Relaxed surfaces of VAsO5 (P-1)

Miller indices refer to the conventional cell with roughly a = 6.3 Å, b = 6.3 Å, c = 5.1 Å, alpha = 121.8°, beta = 103.7°, gamma = 90.1°. A slab's termination, or an adsorbate's site, needn't be the most stable one. Unless it was free, the lattice is the bulk crystal's, which may come from another functional.

A (001) slab (6 As, 30 O and 6 V atoms), relaxed in r2SCAN+rVV10:
42
Lattice="6.3247 0 0 0.0107 6.2979 0 0 0 25.0221" pbc="T T F"
O 0.227 1.26 7.337
O 2.92 1.844 7.328
O 5.007 3.375 7.349
O 1.673 4.659 7.39
O 4.414 6.034 7.361
V 4.739 1.552 7.801
As 1.583 1.542 8.314
As 4.741 4.707 8.346
V 1.581 4.693 8.947
O 1.911 0.222 9.308
O 1.282 2.869 9.313
O 6.106 5.059 9.27
O 4.757 1.563 9.354
O 3.465 4.392 9.426
O 1.668 4.577 11.415
O 3.148 2.427 11.55
O 3.842 6.09 11.544
O 0.432 1.065 11.573
O 5.343 3.87 11.566
V 3.551 4.254 11.894
As 3.528 1.12 12.537
As 0.391 4.236 12.485
V 0.369 1.101 13.128
O 3.487 4.29 13.449
O 4.901 1.485 13.456
O 0.771 2.928 13.473
O 0.088 5.563 13.478
O 2.252 0.778 13.607
O 0.455 0.963 15.596
O 2.638 2.486 15.709
O 5.487 3.792 15.668
O 2.008 5.134 15.714
O 4.138 0.297 15.752
V 2.338 0.662 16.076
As 5.504 0.649 16.676
As 2.337 3.813 16.708
V 5.505 3.803 17.221
O 2.247 0.696 17.632
O 5.237 1.98 17.673
O 0.999 3.511 17.694
O 3.693 4.095 17.685
O 5.841 5.619 17.661
